Relaxed structures: P63/mmc Ru(10-10) on F-43m HfPdSn(110)

7 cells of Ru(10-10) on 3 of HfPdSn(110), with [0001] along [1-10]; the film is strained by +4.4% and +0.1% in the plane and −0.9% along its normal. The learned potential PET-MAD placed the film on the substrate, for up to three pairs of terminations. DFT then relaxed up to 6 Å on each side of the interface, with the rest of the substrate held and the rest of the film rigid, and the same atoms of each slab alone.

The interface (Hf30Pd30Ru70Sn30), relaxed in r2SCAN+rVV10:
160
Lattice="4.4555 0 0 0 18.9031 0 0 0 46.08" pbc="T T F"
Sn 2.23 6.199 7.018
Sn 2.23 12.5 7.018
Sn 2.23 18.801 7.018
Pd 0.001 1.553 7.298
Hf 2.232 3.116 7.329
Pd 0.001 7.854 7.298
Hf 2.232 9.418 7.329
Pd 0.001 14.155 7.298
Hf 2.232 15.719 7.329
Hf 0.002 0.003 9.398
Sn 0 3.163 9.449
Hf 0.002 6.304 9.398
Sn 0 9.464 9.449
Hf 0.002 12.605 9.398
Sn 0 15.765 9.449
Pd 2.227 4.73 9.474
Pd 2.227 11.031 9.474
Pd 2.227 17.332 9.474
Sn 2.228 0 11.676
Pd 0 1.575 11.676
Hf 2.228 3.151 11.676
Sn 2.228 6.301 11.676
Pd 0 7.876 11.676
Hf 2.228 9.452 11.676
Sn 2.228 12.602 11.676
Pd 0 14.177 11.676
Hf 2.228 15.753 11.676
Hf 0 0 13.904
Sn 0 3.151 13.904
Pd 2.228 4.726 13.904
Hf 0 6.301 13.904
Sn 0 9.452 13.904
Pd 2.228 11.027 13.904
Hf 0 12.602 13.904
Sn 0 15.753 13.904
Pd 2.228 17.328 13.904
Sn 2.228 0 16.131
Pd 0 1.575 16.131
Hf 2.228 3.151 16.131
Sn 2.228 6.301 16.131
Pd 0 7.876 16.131
Hf 2.228 9.452 16.131
Sn 2.228 12.602 16.131
Pd 0 14.177 16.131
Hf 2.228 15.753 16.131
Hf 0 0 18.359
Sn 0 3.151 18.359
Pd 2.228 4.726 18.359
Hf 0 6.301 18.359
Sn 0 9.452 18.359
Pd 2.228 11.027 18.359
Hf 0 12.602 18.359
Sn 0 15.753 18.359
Pd 2.228 17.328 18.359
Sn 2.228 0 20.587
Pd 0 1.575 20.587
Hf 2.228 3.151 20.587
Sn 2.228 6.301 20.587
Pd 0 7.876 20.587
Hf 2.228 9.452 20.587
Sn 2.228 12.602 20.587
Pd 0 14.177 20.587
Hf 2.228 15.753 20.587
Hf 0.003 0.005 22.826
Sn 0 3.158 22.804
Pd 2.227 4.737 22.812
Sn 4.446 9.447 22.831
Pd 2.221 11.015 22.8
Hf 4.452 12.615 22.828
Sn 0.003 15.759 22.8
Pd 2.23 17.327 22.787
Hf 4.452 6.321 22.86
Hf 2.224 3.068 24.961
Hf 2.198 9.449 25.044
Sn 2.228 12.658 24.979
Hf 2.231 15.733 24.98
Sn 2.24 18.899 25.021
Pd 0.009 1.559 25.063
Sn 2.216 6.289 25.087
Pd 4.439 7.892 25.119
Pd 0.005 14.221 25.069
Pd 2.149 4.52 27.042
Pd 2.165 11.104 27.051
Pd 2.255 17.256 27.051
Sn 0.029 2.95 27.441
Sn 4.434 9.41 27.425
Sn 0.098 15.69 27.442
Hf 4.447 6.253 27.538
Hf 0.024 12.691 27.468
Hf 0.059 18.848 27.485
Ru 2.48 2.526 29.223
Ru 2.593 7.849 29.275
Ru 2.489 13.194 29.28
Ru 2.506 15.983 29.3
Ru 2.505 18.705 29.347
Ru 2.635 5.261 29.417
Ru 2.68 10.548 29.398
Ru 0.317 14.595 29.949
Ru 0.314 1.187 29.956
Ru 0.342 3.884 30.018
Ru 0.308 17.338 29.979
Ru 0.391 6.566 30.101
Ru 0.396 9.203 30.076
Ru 0.341 11.913 30.069
Ru 2.563 1.157 31.528
Ru 2.581 3.815 31.537
Ru 2.558 14.618 31.526
Ru 2.56 17.331 31.526
Ru 2.595 6.565 31.584
Ru 2.603 9.207 31.582
Ru 2.574 11.94 31.559
Ru 0.32 18.693 32.23
Ru 0.316 2.495 32.279
Ru 0.364 5.177 32.305
Ru 0.355 7.897 32.337
Ru 0.373 10.573 32.314
Ru 0.322 13.285 32.272
Ru 0.312 15.974 32.261
Ru 2.548 15.978 33.844
Ru 2.554 18.688 33.835
Ru 2.562 2.477 33.857
Ru 2.568 5.178 33.867
Ru 2.581 7.883 33.89
Ru 2.57 10.578 33.871
Ru 2.566 13.289 33.86
Ru 0.339 1.131 34.592
Ru 0.339 3.832 34.592
Ru 0.339 6.532 34.592
Ru 0.339 9.233 34.592
Ru 0.339 11.933 34.592
Ru 0.339 14.634 34.592
Ru 0.339 17.334 34.592
Ru 2.567 1.129 36.18
Ru 2.567 3.83 36.18
Ru 2.567 6.53 36.18
Ru 2.567 9.231 36.18
Ru 2.567 11.931 36.18
Ru 2.567 14.632 36.18
Ru 2.567 17.332 36.18
Ru 0.347 2.479 36.935
Ru 0.347 5.179 36.935
Ru 0.347 7.88 36.935
Ru 0.347 10.58 36.935
Ru 0.347 13.28 36.935
Ru 0.347 15.981 36.935
Ru 0.347 18.681 36.935
Ru 2.571 2.479 38.45
Ru 2.571 5.179 38.45
Ru 2.571 7.88 38.45
Ru 2.571 10.58 38.45
Ru 2.571 13.281 38.45
Ru 2.571 15.981 38.45
Ru 2.571 18.682 38.45
Ru 0.336 1.128 39.073
Ru 0.336 3.829 39.073
Ru 0.336 6.529 39.073
Ru 0.336 9.23 39.073
Ru 0.336 11.93 39.073
Ru 0.336 14.631 39.073
Ru 0.336 17.331 39.073

The strained slab of P63/mmc Ru(10-10) alone (Ru70), relaxed in r2SCAN+rVV10:
70
Lattice="4.4555 0 0 0 18.9031 0 0 0 23.04" pbc="T T F"
Ru 2.573 2.47 6.673
Ru 2.573 5.17 6.673
Ru 2.573 7.87 6.673
Ru 2.573 10.571 6.673
Ru 2.573 13.271 6.673
Ru 2.573 15.972 6.673
Ru 2.573 18.672 6.673
Ru 0.348 1.12 7.304
Ru 0.348 3.82 7.304
Ru 0.348 6.521 7.304
Ru 0.348 9.221 7.304
Ru 0.348 11.921 7.304
Ru 0.348 14.622 7.304
Ru 0.348 17.322 7.304
Ru 2.575 1.12 8.842
Ru 2.575 3.82 8.842
Ru 2.575 6.521 8.842
Ru 2.575 9.221 8.842
Ru 2.575 11.921 8.842
Ru 2.575 14.622 8.842
Ru 2.575 17.322 8.842
Ru 0.346 2.47 9.569
Ru 0.346 5.17 9.569
Ru 0.346 7.871 9.569
Ru 0.346 10.571 9.569
Ru 0.346 13.272 9.569
Ru 0.346 15.972 9.569
Ru 0.346 18.673 9.569
Ru 2.575 2.469 11.162
Ru 2.575 5.17 11.162
Ru 2.575 7.87 11.162
Ru 2.575 10.571 11.162
Ru 2.575 13.271 11.162
Ru 2.575 15.972 11.162
Ru 2.575 18.672 11.162
Ru 0.345 1.12 11.882
Ru 0.345 3.821 11.882
Ru 0.345 6.521 11.882
Ru 0.345 9.221 11.882
Ru 0.345 11.922 11.882
Ru 0.345 14.622 11.882
Ru 0.345 17.323 11.882
Ru 2.573 1.118 13.47
Ru 2.573 3.818 13.47
Ru 2.573 6.519 13.47
Ru 2.573 9.219 13.47
Ru 2.573 11.92 13.47
Ru 2.573 14.62 13.47
Ru 2.573 17.321 13.47
Ru 0.353 2.467 14.225
Ru 0.353 5.168 14.225
Ru 0.353 7.868 14.225
Ru 0.353 10.569 14.225
Ru 0.353 13.269 14.225
Ru 0.353 15.97 14.225
Ru 0.353 18.67 14.225
Ru 2.576 2.468 15.741
Ru 2.576 5.168 15.741
Ru 2.576 7.868 15.741
Ru 2.576 10.569 15.741
Ru 2.576 13.269 15.741
Ru 2.576 15.97 15.741
Ru 2.576 18.67 15.741
Ru 0.342 1.117 16.363
Ru 0.342 3.817 16.363
Ru 0.342 6.518 16.363
Ru 0.342 9.218 16.363
Ru 0.342 11.919 16.363
Ru 0.342 14.619 16.363
Ru 0.342 17.32 16.363
